Relaxed crystal structures

Lu6In5TiO18 (Cm), relaxed in r2SCANh:
{"group": "Cm", "cell": {"a": 6.165, "b": 10.674, "c": 12.15, "beta": 90.84}, "sites": [["Lu", "2a", 0, 0, 0], ["Lu", "2a", 0.0121, 0, 0.5034], ["Lu", "4b", 0.0134, 0.3321, 0.4656], ["Lu", "4b", 0.4976, 0.1656, 0.9641], ["In", "2a", 0.6718, 0, 0.2312], ["In", "4b", 0.1734, 0.1659, 0.2309], ["In", "4b", 0.3362, 0.3345, 0.7305], ["Ti", "2a", 0.3406, 0, 0.7313], ["O", "2a", 0.0033, 0, 0.1942], ["O", "2a", 0.0376, 0, 0.7014], ["O", "2a", 0.2973, 0, 0.8923], ["O", "2a", 0.3843, 0, 0.5767], ["O", "2a", 0.6351, 0, 0.0567], ["O", "2a", 0.7032, 0, 0.4078], ["O", "4b", 0.0078, 0.3324, 0.2639], ["O", "4b", 0.1646, 0.1507, 0.4079], ["O", "4b", 0.1842, 0.1812, 0.0569], ["O", "4b", 0.3315, 0.3194, 0.5622], ["O", "4b", 0.3459, 0.3461, 0.9004], ["O", "4b", 0.4878, 0.1526, 0.7562]]}

Lu6CuIn5O18 (Cm), relaxed in r2SCANh:
{"group": "Cm", "cell": {"a": 6.165, "b": 10.69, "c": 11.968, "beta": 90.4}, "sites": [["Lu", "2a", 0, 0, 0], ["Lu", "2a", 0.0074, 0, 0.5093], ["Lu", "4b", 0.0007, 0.3323, 0.0377], ["Lu", "4b", 0.0075, 0.334, 0.5482], ["Cu", "2a", 0.6724, 0, 0.774], ["In", "2a", 0.34, 0, 0.2757], ["In", "4b", 0.1724, 0.1662, 0.7763], ["In", "4b", 0.3363, 0.3343, 0.2766], ["O", "2a", 0.008, 0, 0.3121], ["O", "2a", 0.3135, 0, 0.0999], ["O", "2a", 0.377, 0, 0.4492], ["O", "2a", 0.6348, 0, 0.9276], ["O", "2a", 0.7067, 0, 0.6203], ["O", "2a", 0.9935, 0, 0.8078], ["O", "4b", 0.0022, 0.3318, 0.2443], ["O", "4b", 0.0112, 0.3384, 0.7474], ["O", "4b", 0.1594, 0.1525, 0.6034], ["O", "4b", 0.1824, 0.1816, 0.9472], ["O", "4b", 0.32, 0.3212, 0.4498], ["O", "4b", 0.3476, 0.3505, 0.1011]]}

Lu6In5CrO18 (Cm), relaxed in r2SCANh:
{"group": "Cm", "cell": {"a": 6.18, "b": 10.598, "c": 12.084, "beta": 90.34}, "sites": [["Lu", "2a", 0, 0, 0], ["Lu", "2a", 0.0069, 0, 0.5062], ["Lu", "4b", 0.0017, 0.3347, 0.4691], ["Lu", "4b", 0.4951, 0.1643, 0.9626], ["In", "2a", 0.6665, 0, 0.232], ["In", "4b", 0.1663, 0.1667, 0.232], ["In", "4b", 0.3332, 0.3324, 0.732], ["Cr", "2a", 0.3307, 0, 0.7331], ["O", "2a", 0.0155, 0, 0.7002], ["O", "2a", 0.2942, 0, 0.896], ["O", "2a", 0.3671, 0, 0.5718], ["O", "2a", 0.6315, 0, 0.0598], ["O", "2a", 0.6978, 0, 0.4062], ["O", "2a", 0.9971, 0, 0.1957], ["O", "4b", 0.155, 0.1516, 0.4059], ["O", "4b", 0.1821, 0.182, 0.0604], ["O", "4b", 0.3217, 0.3176, 0.5633], ["O", "4b", 0.346, 0.3461, 0.9024], ["O", "4b", 0.495, 0.1539, 0.7599], ["O", "4b", 0.4987, 0.1666, 0.2638]]}

Lu6MnIn5O18 (Cm), relaxed in r2SCANh:
{"group": "Cm", "cell": {"a": 6.164, "b": 10.677, "c": 12.023, "beta": 90.41}, "sites": [["Lu", "2a", 0, 0, 0], ["Lu", "2a", 0.0064, 0, 0.5073], ["Lu", "4b", 0.0017, 0.3333, 0.0374], ["Lu", "4b", 0.0087, 0.3343, 0.5454], ["Mn", "2a", 0.6723, 0, 0.7733], ["In", "2a", 0.3394, 0, 0.2747], ["In", "4b", 0.1725, 0.1663, 0.775], ["In", "4b", 0.3374, 0.3339, 0.2751], ["O", "2a", 0.0073, 0, 0.311], ["O", "2a", 0.3103, 0, 0.0999], ["O", "2a", 0.3763, 0, 0.4473], ["O", "2a", 0.6339, 0, 0.9299], ["O", "2a", 0.7082, 0, 0.6156], ["O", "2a", 0.9922, 0, 0.8065], ["O", "4b", 0.0035, 0.3325, 0.243], ["O", "4b", 0.0118, 0.3393, 0.7467], ["O", "4b", 0.16, 0.1525, 0.6029], ["O", "4b", 0.183, 0.1818, 0.9452], ["O", "4b", 0.3219, 0.3194, 0.4475], ["O", "4b", 0.349, 0.3497, 0.1004]]}

Lu6ZnIn5O18 (Cm), relaxed in r2SCANh:
{"group": "Cm", "cell": {"a": 6.155, "b": 10.67, "c": 12.07, "beta": 90.35}, "sites": [["Lu", "2a", 0, 0, 0], ["Lu", "2a", 0.0081, 0, 0.5066], ["Lu", "4b", 0.0001, 0.3339, 0.9611], ["Lu", "4b", 0.0062, 0.3329, 0.4684], ["Zn", "2a", 0.3356, 0, 0.7326], ["In", "2a", 0.6686, 0, 0.2318], ["In", "4b", 0.1706, 0.1661, 0.2312], ["In", "4b", 0.335, 0.3337, 0.7315], ["O", "2a", 0.0009, 0, 0.1955], ["O", "2a", 0.0157, 0, 0.6993], ["O", "2a", 0.302, 0, 0.8974], ["O", "2a", 0.3724, 0, 0.5694], ["O", "2a", 0.6331, 0, 0.0597], ["O", "2a", 0.6979, 0, 0.406], ["O", "4b", 0.0046, 0.3325, 0.2634], ["O", "4b", 0.1582, 0.1505, 0.4054], ["O", "4b", 0.1864, 0.1808, 0.0595], ["O", "4b", 0.3243, 0.3183, 0.5612], ["O", "4b", 0.3488, 0.3476, 0.9037], ["O", "4b", 0.4953, 0.1605, 0.7611]]}

Lu6In5RhO18 (Cm), relaxed in r2SCANh:
{"group": "Cm", "cell": {"a": 6.172, "b": 10.7, "c": 12.11, "beta": 90.16}, "sites": [["Lu", "2a", 0, 0, 0], ["Lu", "2a", 0.0031, 0, 0.5034], ["Lu", "4b", 0.0014, 0.3335, 0.467], ["Lu", "4b", 0.4968, 0.1655, 0.9635], ["In", "2a", 0.6665, 0, 0.2315], ["In", "4b", 0.1669, 0.1666, 0.2313], ["In", "4b", 0.3326, 0.3338, 0.7319], ["Rh", "2a", 0.3342, 0, 0.7306], ["O", "2a", 0.0061, 0, 0.6962], ["O", "2a", 0.3008, 0, 0.8995], ["O", "2a", 0.3673, 0, 0.5656], ["O", "2a", 0.6316, 0, 0.0606], ["O", "2a", 0.6962, 0, 0.4051], ["O", "2a", 0.9995, 0, 0.1958], ["O", "4b", 0.0005, 0.3331, 0.2636], ["O", "4b", 0.1532, 0.1514, 0.4048], ["O", "4b", 0.1823, 0.1822, 0.0604], ["O", "4b", 0.3186, 0.3173, 0.5624], ["O", "4b", 0.3465, 0.3483, 0.9032], ["O", "4b", 0.4957, 0.1637, 0.7645]]}
